Relaxed surfaces of CaReNaO5 (P4/nmm)

Miller indices refer to the conventional cell with roughly a = 5.7 Å, c = 8.1 Å. A slab's termination, or an adsorbate's site, needn't be the most stable one. Unless it was free, the lattice is the bulk crystal's, which may come from another functional.

A (101) slab (6 Ca, 6 Na, 30 O and 6 Re atoms), relaxed in r2SCAN:
48
Lattice="5.5114 0 0 0 10.0394 0 0 0 28.4772" pbc="T T F"
Na 4.134 9.717 8.046
O 0.115 8.048 8.213
O 2.64 8.048 8.213
O 4.134 1.79 8.646
Ca 4.134 6.338 8.748
O 2.908 4.361 9.014
O 5.359 4.361 9.014
Re 1.378 7.94 9.513
Re 4.134 3.182 9.678
O 1.378 9.464 10.32
O 0.153 6.851 10.383
O 2.602 6.851 10.383
Ca 1.378 4.772 10.783
O 2.897 2.894 11.008
O 5.37 2.894 11.008
Na 1.378 1.235 11.73
Na 4.134 6.766 12.192
O 0.139 5.089 12.848
O 2.617 5.089 12.848
Ca 4.134 3.229 13.071
O 4.134 8.688 13.35
O 2.893 1.221 13.558
O 5.374 1.221 13.558
Re 1.378 4.865 14.183
Re 4.134 0.086 14.294
O 0.137 3.73 14.919
O 2.619 3.73 14.919
O 1.378 6.302 15.127
Ca 1.378 1.722 15.407
O 2.895 9.901 15.629
O 5.372 9.901 15.629
Na 1.378 8.225 16.285
Na 4.134 3.716 16.747
O 0.141 2.057 17.469
O 2.615 2.057 17.469
Ca 4.134 0.178 17.694
O 2.909 8.139 18.094
O 5.358 8.139 18.094
O 4.134 5.526 18.157
Re 1.378 1.769 18.8
Re 4.134 7.05 18.964
O 0.153 0.59 19.463
O 2.603 0.59 19.463
Ca 1.378 8.652 19.729
O 1.378 3.16 19.831
O 2.871 6.942 20.264
O 5.396 6.942 20.264
Na 1.378 5.273 20.431

A (001) slab (4 Ca, 4 Na, 20 O and 4 Re atoms), relaxed in r2SCAN:
32
Lattice="5.5114 0 0 0 5.5114 0 0 0 30.7969" pbc="T T F"
O 4.134 4.134 7.522
Na 1.378 1.378 8.861
Re 4.134 4.134 9.226
O 2.889 2.889 9.772
O 5.378 2.889 9.772
O 2.889 5.378 9.772
O 5.378 5.378 9.772
Ca 4.134 1.378 11.199
Ca 1.378 4.134 11.199
O 0.139 0.139 12.623
O 2.616 0.139 12.623
O 0.139 2.616 12.623
O 2.616 2.616 12.623
Re 1.378 1.378 13.173
Na 4.134 4.134 13.633
O 1.378 1.378 14.893
O 4.134 4.134 15.904
Na 1.378 1.378 17.164
Re 4.134 4.134 17.624
O 2.895 2.895 18.174
O 5.372 2.895 18.174
O 2.895 5.372 18.174
O 5.372 5.372 18.174
Ca 4.134 1.378 19.598
Ca 1.378 4.134 19.598
O 0.134 0.134 21.025
O 2.622 0.134 21.025
O 0.134 2.622 21.025
O 2.622 2.622 21.025
Re 1.378 1.378 21.571
Na 4.134 4.134 21.936
O 1.378 1.378 23.275

A (111) slab (6 Ca, 6 Na, 30 O and 6 Re atoms), relaxed in r2SCAN:
48
Lattice="7.7943 0 0 3.8971 9.2521 0 0 0 27.6019" pbc="T T F"
O 7.794 2.715 9.179
O 1.583 0.582 9.345
O 6.211 0.582 9.345
Na 3.897 1.205 9.716
O 3.897 6.104 9.729
Re 7.794 1.163 9.993
Ca 5.642 7.619 10.318
Ca 9.947 7.619 10.318
O 3.897 3.34 10.477
O 7.794 8.283 10.832
O 3.897 8.671 10.932
Re 3.897 4.932 11.129
Na 7.794 4.129 11.155
O 5.666 5.429 11.342
O 9.922 5.429 11.342
O 7.794 1.873 11.601
O 6.026 8.027 12.584
O 9.562 8.027 12.584
Re 7.794 8.452 12.706
O 3.897 4.775 12.963
O 3.897 0.875 13.082
Na 3.897 9.18 13.127
O 7.794 4.575 13.432
Ca 5.797 5.969 13.801
Ca 9.791 5.969 13.801
O 7.794 7.363 14.17
O 7.794 1.811 14.52
Na 3.897 2.758 14.474
O 3.897 7.163 14.639
Re 7.794 3.486 14.896
O 1.768 3.911 15.018
O 6.026 3.911 15.018
O 3.897 0.813 16
O 5.666 6.509 16.26
O 9.922 6.509 16.26
Na 7.794 7.809 16.446
Re 3.897 7.006 16.473
O 3.897 3.267 16.67
O 7.794 3.655 16.77
O 3.897 8.598 17.124
Ca 2.152 4.319 17.284
Ca 5.642 4.319 17.284
Re 3.897 1.523 17.609
Na 7.794 1.481 17.886
O 3.897 5.834 17.873
O 2.314 2.104 18.257
O 5.48 2.104 18.257
O 7.794 9.223 18.423

A (111) slab (10 Ca, 10 Na, 50 O and 10 Re atoms), relaxed in r2SCAN:
80
Lattice="7.7943 0 0 3.8971 9.2521 0 0 0 34.671" pbc="T T F"
O 7.794 2.629 9.047
O 1.585 0.495 9.255
O 6.209 0.495 9.255
Na 3.897 1.146 9.62
O 3.897 6.047 9.691
Re 7.794 1.092 9.883
Ca 5.663 7.574 10.301
Ca 9.925 7.574 10.301
O 3.897 3.28 10.397
O 7.794 8.337 10.87
O 3.897 8.606 10.862
Na 7.794 4.06 11.108
Re 3.897 4.863 11.071
O 5.667 5.359 11.296
O 9.921 5.359 11.296
O 7.794 1.819 11.478
O 6.039 7.947 12.58
O 9.55 7.947 12.58
Re 7.794 8.394 12.761
O 3.897 4.666 12.907
Na 3.897 9.022 13.044
O 3.897 0.778 13.301
O 7.794 4.486 13.407
Ca 5.821 5.837 13.74
Ca 9.767 5.837 13.74
O 7.794 7.275 14.189
O 7.794 1.676 14.251
Na 3.897 2.81 14.496
O 3.897 7.086 14.508
Re 7.794 3.29 14.816
O 1.767 3.777 14.989
O 6.027 3.777 14.989
O 5.648 6.411 16.115
O 9.941 6.411 16.115
Re 3.897 6.921 16.336
O 7.794 3.148 16.636
Na 7.794 7.357 16.567
O 3.897 2.923 16.935
O 3.897 8.506 17.013
Ca 1.974 4.328 17.335
Ca 5.82 4.328 17.335
O 3.897 0.149 17.658
O 3.897 5.732 17.736
O 7.794 5.507 18.035
Na 7.794 1.298 18.104
Re 3.897 1.734 18.335
O 2.147 2.244 18.556
O 5.648 2.244 18.556
O 6.027 4.878 19.682
O 9.562 4.878 19.682
Re 7.794 5.365 19.855
O 3.897 1.569 20.163
Na 3.897 5.845 20.175
O 7.794 6.979 20.42
O 7.794 1.38 20.482
Ca 1.973 2.818 20.931
Ca 5.821 2.818 20.931
O 7.794 4.169 21.264
O 3.897 7.877 21.37
Na 7.794 8.885 21.627
O 3.897 3.989 21.764
Re 7.794 0.261 21.91
O 1.756 0.708 22.091
O 6.039 0.708 22.091
O 7.794 6.836 23.193
O 2.127 3.296 23.375
O 5.667 3.296 23.375
Re 3.897 3.792 23.6
Na 7.794 4.595 23.563
O 3.897 0.049 23.809
O 7.794 0.318 23.801
O 3.897 5.375 24.274
Ca 2.131 1.081 24.37
Ca 5.663 1.081 24.37
Re 7.794 7.563 24.788
O 3.897 2.608 24.98
Na 3.897 7.509 25.051
O 6.209 8.16 25.416
O 9.379 8.16 25.416
O 7.794 6.026 25.624
